Relaxed structures: Pm-3n Nb3Au(111) on I41/amd YVO4(100)

2 cells of Nb3Au(111) on 2 of YVO4(100), with [10-1] along [010]; the film is strained by −1.4% and −3.5% in the plane and +3.4% along its normal. The learned potential PET-MAD placed the film on the substrate, for up to three pairs of terminations. DFT then relaxed up to 6 Å on each side of the interface, with the rest of the substrate held and the rest of the film rigid, and the same atoms of each slab alone.

The interface (16 Au, 48 Nb, 96 O, 24 V and 24 Y atoms), relaxed in r2SCAN+rVV10:
208
Lattice="0 7.1039 0 -12.5675 0 0 0 0 46.08" pbc="T T F"
O -6.686 0.001 6.761
O -0.403 0.001 6.761
O -7.448 3.547 6.76
O -1.164 3.547 6.76
O -8.986 1.297 7.895
O -2.703 1.297 7.895
O -11.431 2.249 7.894
O -5.147 2.249 7.894
V -6.292 3.55 7.946
V -0.008 3.55 7.946
O -11.432 4.851 7.889
O -5.148 4.851 7.889
O -8.983 5.801 7.892
O -2.7 5.801 7.892
V -7.842 7.101 7.949
V -1.558 7.101 7.949
Y -9.385 3.549 8.086
Y -3.102 3.549 8.086
Y -11.033 7.101 8.085
Y -4.75 7.101 8.085
O -7.35 3.552 9.324
O -1.067 3.552 9.324
O -6.783 7.098 9.326
O -0.499 7.098 9.326
O -9.89 3.553 10.262
O -3.606 3.553 10.262
O -10.529 7.1 10.264
O -4.245 7.1 10.264
Y -7.84 3.552 11.548
Y -1.556 3.552 11.548
V -9.428 0 11.574
V -3.144 0 11.574
O -8.339 1.308 11.577
O -2.055 1.308 11.577
O -12.079 2.243 11.577
O -5.795 2.243 11.577
V -10.992 3.552 11.573
V -4.708 3.552 11.573
O -12.083 4.859 11.579
O -5.799 4.859 11.579
O -8.339 5.795 11.582
O -2.055 5.795 11.582
Y -6.295 7.103 11.551
Y -0.011 7.103 11.551
O -10.52 0 12.879
O -4.236 0 12.879
O -9.902 3.552 12.879
O -3.618 3.552 12.879
O -6.76 0 13.804
O -0.477 0 13.804
O -7.378 3.552 13.804
O -1.094 3.552 13.804
Y -10.996 0 15.117
V -7.855 0 15.117
Y -4.713 0 15.117
V -1.571 0 15.117
O -8.949 1.313 15.117
O -2.665 1.313 15.117
O -11.473 2.239 15.117
O -5.189 2.239 15.117
Y -9.426 3.552 15.117
V -6.284 3.552 15.117
Y -3.142 3.552 15.117
V 0 3.552 15.117
O -11.473 4.865 15.117
O -5.189 4.865 15.117
O -8.949 5.79 15.117
O -2.665 5.79 15.117
O -6.76 0 16.431
O -0.477 0 16.431
O -7.378 3.552 16.431
O -1.094 3.552 16.431
O -10.52 0 17.356
O -4.236 0 17.356
O -9.902 3.552 17.356
O -3.618 3.552 17.356
V -9.426 0 18.669
Y -6.284 0 18.669
V -3.142 0 18.669
Y 0 0 18.669
O -8.331 1.313 18.669
O -2.048 1.313 18.669
O -12.091 2.239 18.669
O -5.807 2.239 18.669
V -10.996 3.552 18.669
Y -7.855 3.552 18.669
V -4.713 3.552 18.669
Y -1.571 3.552 18.669
O -12.091 4.865 18.669
O -5.807 4.865 18.669
O -8.331 5.79 18.669
O -2.048 5.79 18.669
O -10.52 0 19.983
O -4.236 0 19.983
O -9.902 3.552 19.983
O -3.618 3.552 19.983
O -6.76 0 20.908
O -0.477 0 20.908
O -7.378 3.552 20.908
O -1.094 3.552 20.908
O -9.029 5.792 22.135
V -7.917 7.08 22.142
Y -11.017 0.016 22.241
V -1.597 0.023 22.184
O -8.963 1.317 22.246
O -2.704 1.317 22.165
O -11.453 2.263 22.221
V -0.017 3.544 22.222
V -6.269 3.557 22.203
O -5.141 4.841 22.223
Y -4.725 7.088 22.224
O -5.197 2.233 22.287
Y -3.166 3.547 22.311
Y -9.442 3.561 22.255
O -11.534 4.881 22.285
O -2.645 5.784 22.258
O -6.825 6.953 23.433
O -0.48 0.148 23.471
O -1.116 3.461 23.54
O -7.335 3.614 23.526
O -4.387 0.057 24.453
O -9.801 3.704 24.515
O -10.609 7.073 24.586
O -3.584 3.586 24.916
O -1.954 5.792 25.442
Y -6.403 0.087 25.513
Y -0.116 0.206 25.625
O -8.327 1.305 25.59
Y -7.819 3.541 25.698
Y -1.499 3.583 25.769
V -3.207 6.886 25.751
V -9.483 0.067 25.9
O -2.126 1.321 25.917
V -10.902 3.875 25.861
O -12.229 5.066 25.965
O -8.362 5.758 25.954
O -11.985 2.343 26.057
O -5.956 2.424 26.103
O -5.696 5.105 26.2
V -4.583 3.681 26.351
O -4.697 0.472 27.001
O -9.563 3.16 27.213
O -10.75 6.881 27.316
O -2.766 3.392 27.656
Nb -3.049 1.325 27.82
Nb -9.378 5.221 27.808
Nb -5.954 1.8 28.118
Nb -11.419 2.541 28.072
Nb -12.276 5.345 28.056
Nb -5.007 5.882 28.064
Au -0.654 0.703 28.91
Au -6.975 4.242 28.918
Nb -1.199 3.567 29.308
Nb -8.987 2.454 29.445
Nb -4.167 3.353 29.354
Nb -2.664 5.988 29.53
Nb -7.412 7.027 29.55
Nb -10.441 7.088 29.483
Au -4.723 0.698 30.33
Au -11.021 4.312 30.286
Nb -11.597 1.632 31.101
Nb -2.142 1.659 31.091
Nb -6.899 2.482 31.102
Nb -5.318 5.136 31.091
Nb -8.458 5.213 31.094
Nb -0.641 6.058 31.118
Au -8.998 0.758 31.831
Au -2.704 4.273 31.805
Nb -4.796 2.521 32.6
Nb -9.486 3.424 32.581
Nb -0.06 3.44 32.593
Nb -11.085 6.073 32.605
Nb -6.362 6.973 32.618
Nb -3.198 6.959 32.595
Au -0.607 0.748 33.386
Au -6.891 4.3 33.386
Nb -10.558 1.619 34.117
Nb -7.448 1.622 34.137
Nb -2.707 2.529 34.127
Nb -4.274 5.17 34.117
Nb -1.164 5.174 34.137
Nb -8.991 6.08 34.127
Au -4.814 0.753 34.935
Au -11.098 4.305 34.935
Nb -0.605 2.494 35.748
Nb -5.406 3.424 35.748
Nb -8.461 3.47 35.73
Nb -6.889 6.046 35.748
Nb -11.69 6.976 35.748
Nb -2.178 7.021 35.73
Au -9.025 0.743 36.338
Au -2.742 4.294 36.338
Nb -6.502 1.567 37.211
Nb -3.276 1.732 37.238
Nb -11.01 2.481 37.221
Nb -0.218 5.119 37.211
Nb -9.559 5.284 37.238
Nb -4.726 6.033 37.221
Au -0.65 0.752 38.074
Au -6.934 4.304 38.074
Nb -10.602 0.013 38.648
Nb -4.318 3.564 38.648
Nb -8.909 2.445 38.655
Nb -1.329 3.367 38.666
Nb -2.625 5.997 38.655
Nb -7.613 6.919 38.666
Au -4.868 0.745 39.342
Au -11.152 4.297 39.342

The strained slab of Pm-3n Nb3Au(111) alone (16 Au and 48 Nb atoms), relaxed in r2SCAN+rVV10:
64
Lattice="0 7.1039 0 -12.5675 0 0 0 0 25.6" pbc="T T F"
Nb -3.205 1.467 7.209
Nb -6.069 1.75 7.203
Nb -11.225 2.698 7.224
Nb -9.49 5.018 7.208
Nb -12.352 5.302 7.202
Nb -4.941 6.25 7.224
Au -0.59 0.777 7.69
Au -6.874 4.331 7.689
Nb -9.012 2.564 8.535
Nb -4.219 3.41 8.545
Nb -1.054 3.498 8.531
Nb -2.728 6.116 8.535
Nb -10.503 6.961 8.546
Nb -7.338 7.051 8.532
Au -4.758 0.791 9.504
Au -11.042 4.342 9.504
Nb -11.615 1.65 10.043
Nb -6.871 2.6 10.03
Nb -5.331 5.202 10.043
Nb -0.588 6.151 10.031
Nb -2.129 1.654 10.058
Nb -8.412 5.206 10.057
Au -8.962 0.79 10.854
Au -2.679 4.341 10.854
Nb -4.796 2.581 11.68
Nb -9.471 3.464 11.678
Nb -0.064 3.454 11.687
Nb -11.08 6.133 11.679
Nb -6.348 7.006 11.687
Nb -3.187 7.015 11.678
Au -0.589 0.788 12.431
Au -6.873 4.34 12.431
Nb -10.54 1.659 13.162
Nb -7.429 1.662 13.183
Nb -2.689 2.569 13.172
Nb -4.256 5.211 13.162
Nb -1.146 5.214 13.183
Nb -8.973 6.121 13.172
Au -4.796 0.793 13.98
Au -11.08 4.345 13.98
Nb -0.587 2.535 14.793
Nb -8.443 3.51 14.776
Nb -5.388 3.465 14.794
Nb -6.871 6.087 14.793
Nb -11.672 7.017 14.794
Nb -2.159 7.062 14.776
Au -9.007 0.783 15.384
Au -2.724 4.335 15.384
Nb -6.484 1.607 16.257
Nb -3.258 1.773 16.284
Nb -10.991 2.522 16.266
Nb -0.2 5.159 16.257
Nb -9.541 5.324 16.284
Nb -4.708 6.074 16.266
Au -0.632 0.793 17.119
Au -6.916 4.345 17.119
Nb -10.584 0.053 17.693
Nb -8.891 2.486 17.7
Nb -1.311 3.408 17.711
Nb -4.3 3.605 17.693
Nb -2.607 6.038 17.7
Nb -7.595 6.96 17.711
Au -4.85 0.786 18.387
Au -11.134 4.338 18.387

The interface (16 Au, 48 Nb, 96 O, 24 V and 24 Y atoms), relaxed in r2SCAN+rVV10:
208
Lattice="0 7.1039 0 -12.5675 0 0 0 0 46.08" pbc="T T F"
O -6.686 0.001 6.666
O -0.403 0.001 6.666
O -7.448 3.547 6.665
O -1.164 3.547 6.665
O -8.986 1.297 7.8
O -2.703 1.297 7.8
O -11.431 2.249 7.798
O -5.147 2.249 7.798
O -11.432 4.851 7.793
O -5.148 4.851 7.793
O -8.983 5.801 7.797
O -2.7 5.801 7.797
V -6.292 3.55 7.851
V -0.008 3.55 7.851
V -7.842 7.101 7.853
V -1.558 7.101 7.853
Y -9.385 3.549 7.99
Y -3.102 3.549 7.99
Y -11.033 7.101 7.99
Y -4.75 7.101 7.99
O -7.35 3.552 9.229
O -1.067 3.552 9.229
O -6.783 7.098 9.23
O -0.499 7.098 9.23
O -9.89 3.553 10.167
O -3.606 3.553 10.167
O -10.529 7.1 10.168
O -4.245 7.1 10.168
V -9.428 0 11.479
V -3.144 0 11.479
O -8.339 1.308 11.482
O -2.055 1.308 11.482
O -12.079 2.243 11.482
O -5.795 2.243 11.482
V -10.992 3.552 11.478
Y -7.84 3.552 11.453
V -4.708 3.552 11.478
Y -1.556 3.552 11.453
O -12.083 4.859 11.483
O -5.799 4.859 11.483
O -8.339 5.795 11.487
O -2.055 5.795 11.487
Y -6.295 7.103 11.455
Y -0.011 7.103 11.455
O -10.52 0 12.783
O -4.236 0 12.783
O -9.902 3.552 12.783
O -3.618 3.552 12.783
O -6.76 0 13.708
O -0.477 0 13.708
O -7.378 3.552 13.708
O -1.094 3.552 13.708
Y -10.996 0 15.022
V -7.855 0 15.022
Y -4.713 0 15.022
V -1.571 0 15.022
O -8.949 1.313 15.022
O -2.665 1.313 15.022
O -11.473 2.239 15.022
O -5.189 2.239 15.022
Y -9.426 3.552 15.022
V -6.284 3.552 15.022
Y -3.142 3.552 15.022
V 0 3.552 15.022
O -11.473 4.865 15.022
O -5.189 4.865 15.022
O -8.949 5.79 15.022
O -2.665 5.79 15.022
O -6.76 0 16.335
O -0.477 0 16.335
O -7.378 3.552 16.335
O -1.094 3.552 16.335
O -10.52 0 17.26
O -4.236 0 17.26
O -9.902 3.552 17.26
O -3.618 3.552 17.26
V -9.426 0 18.574
Y -6.284 0 18.574
V -3.142 0 18.574
Y 0 0 18.574
O -8.331 1.313 18.574
O -2.048 1.313 18.574
O -12.091 2.239 18.574
O -5.807 2.239 18.574
V -10.996 3.552 18.574
Y -7.855 3.552 18.574
V -4.713 3.552 18.574
Y -1.571 3.552 18.574
O -12.091 4.865 18.574
O -5.807 4.865 18.574
O -8.331 5.79 18.574
O -2.048 5.79 18.574
O -10.52 0 19.887
O -4.236 0 19.887
O -9.902 3.552 19.887
O -3.618 3.552 19.887
O -6.76 0 20.812
O -0.477 0 20.812
O -7.378 3.552 20.812
O -1.094 3.552 20.812
Y -10.994 0.005 22.115
V -7.845 0.005 22.108
O -8.935 1.319 22.139
O -5.176 2.23 22.137
V -6.264 3.549 22.089
Y -3.125 3.549 22.09
V -12.564 3.566 22.124
Y -9.431 3.562 22.14
O -11.467 4.87 22.107
O -5.176 4.862 22.085
O -8.945 5.806 22.128
O -2.66 5.795 22.096
V -1.564 7.095 22.138
O -2.657 1.302 22.177
O -11.485 2.245 22.155
Y -4.668 7.087 22.176
O -7.384 3.586 23.378
O -1.081 3.615 23.444
O -6.698 7.09 23.393
O -0.526 7.046 23.498
O -3.552 3.704 24.302
O -10.582 0.03 24.351
O -9.871 3.611 24.412
O -4.099 6.87 24.565
O -5.84 2.281 25.438
Y -7.886 3.57 25.522
V -4.77 3.602 25.508
Y -6.353 0.022 25.562
V -9.45 0.054 25.625
O -8.3 1.329 25.618
O -12.164 2.3 25.592
Y -1.597 3.678 25.646
O -5.89 4.882 25.56
Y -0.008 0.078 25.712
V -11.016 3.564 25.742
O -8.394 5.797 25.69
O -2.146 1.421 25.771
O -12.088 4.921 25.756
V -3.224 0.096 26.022
O -1.917 5.942 26.478
O -3.676 3.633 26.874
O -10.585 0.17 26.959
O -4.726 0.348 26.996
O -9.817 3.293 27.089
Au -1.428 1.843 28.23
Au -7.693 5.621 28.183
Nb -2.009 6.104 28.675
Nb -8.527 2.862 28.806
Nb -11.259 2.99 28.771
Nb -3.759 3.84 28.85
Nb -4.83 6.684 28.837
Nb -10.129 0.285 28.929
Au -5.809 2.119 29.593
Au -11.993 5.469 29.6
Nb -7.818 0.307 30.316
Nb -12.464 1.105 30.325
Nb -1.551 3.759 30.297
Nb -6.213 4.773 30.293
Nb -3.116 1.056 30.358
Nb -9.361 4.675 30.43
Au -3.59 5.515 31.142
Au -9.905 2.043 31.162
Nb -5.728 0.27 31.837
Nb -7.258 2.938 31.896
Nb -4.158 2.868 31.921
Nb -12.034 3.801 31.889
Nb -10.444 6.439 31.903
Nb -0.996 6.423 31.874
Au -1.528 2.005 32.606
Au -7.799 5.615 32.638
Nb -3.642 0.207 33.426
Nb -8.369 1.17 33.418
Nb -9.918 3.8 33.443
Nb -5.202 4.695 33.427
Nb -2.066 4.708 33.439
Nb -11.481 1.15 33.455
Au -5.726 2.014 34.212
Au -12.01 5.566 34.212
Nb -1.537 0.238 34.947
Nb -3.12 2.888 34.939
Nb -7.821 3.789 34.947
Nb -9.403 6.44 34.939
Nb -12.563 2.897 34.959
Nb -6.279 6.449 34.959
Au -9.931 2.02 35.757
Au -3.647 5.572 35.757
Nb -11.998 0.21 36.582
Nb -4.246 1.133 36.579
Nb -7.303 1.188 36.575
Nb -5.714 3.762 36.582
Nb -10.53 4.685 36.579
Nb -1.019 4.74 36.575
Au -1.579 2.009 37.126
Au -7.863 5.561 37.126
Nb -9.856 0.264 38.108
Nb -11.558 2.811 38.088
Nb -8.451 2.962 38.12
Nb -3.572 3.815 38.108
Nb -5.274 6.363 38.088
Nb -2.167 6.513 38.12
Au -5.766 2.017 38.937
Au -12.05 5.568 38.937
Nb -7.72 0.112 39.428
Nb -0.221 1.083 39.428
Nb -3.123 1.321 39.412
Nb -1.436 3.664 39.428
Nb -6.505 4.634 39.428
Nb -9.406 4.873 39.412

The strained slab of Pm-3n Nb3Au(111) alone (16 Au and 48 Nb atoms), relaxed in r2SCAN+rVV10:
64
Lattice="0 7.1039 0 -12.5675 0 0 0 0 25.6" pbc="T T F"
Au -1.501 2.043 7.223
Au -7.785 5.595 7.223
Nb -10.036 0.363 7.91
Nb -8.332 2.745 7.891
Nb -11.252 2.987 7.903
Nb -3.752 3.915 7.91
Nb -2.049 6.297 7.891
Nb -4.968 6.538 7.903
Au -5.715 2.029 8.467
Au -11.998 5.581 8.467
Nb -7.853 0.328 9.312
Nb -3.111 1.087 9.317
Nb -12.43 1.179 9.31
Nb -1.57 3.88 9.312
Nb -9.395 4.638 9.317
Nb -6.146 4.731 9.31
Au -9.893 2.042 10.196
Au -3.61 5.594 10.196
Nb -5.717 0.299 10.799
Nb -7.262 2.908 10.804
Nb -4.177 2.909 10.792
Nb -12.001 3.851 10.799
Nb -10.461 6.461 10.792
Nb -0.979 6.46 10.804
Au -1.529 2.039 11.586
Au -7.812 5.591 11.586
Nb -3.638 0.263 12.426
Nb -11.464 1.165 12.433
Nb -8.335 1.175 12.419
Nb -9.922 3.814 12.426
Nb -5.181 4.716 12.433
Nb -2.051 4.727 12.419
Au -5.716 2.039 13.175
Au -12 5.591 13.175
Nb -1.527 0.262 13.91
Nb -12.553 2.922 13.922
Nb -3.11 2.913 13.902
Nb -7.811 3.814 13.91
Nb -9.393 6.464 13.902
Nb -6.269 6.473 13.922
Au -9.921 2.045 14.72
Au -3.637 5.596 14.72
Nb -11.988 0.234 15.545
Nb -7.293 1.213 15.538
Nb -4.236 1.157 15.542
Nb -5.704 3.786 15.545
Nb -10.52 4.709 15.542
Nb -1.009 4.765 15.538
Au -1.569 2.034 16.089
Au -7.853 5.586 16.089
Nb -9.846 0.288 17.071
Nb -11.548 2.836 17.051
Nb -8.441 2.986 17.082
Nb -3.562 3.84 17.071
Nb -5.264 6.388 17.051
Nb -2.157 6.538 17.082
Au -5.756 2.041 17.9
Au -12.04 5.593 17.9
Nb -7.71 0.136 18.391
Nb -0.211 1.107 18.391
Nb -3.113 1.345 18.375
Nb -1.426 3.688 18.391
Nb -6.495 4.659 18.391
Nb -9.396 4.897 18.375
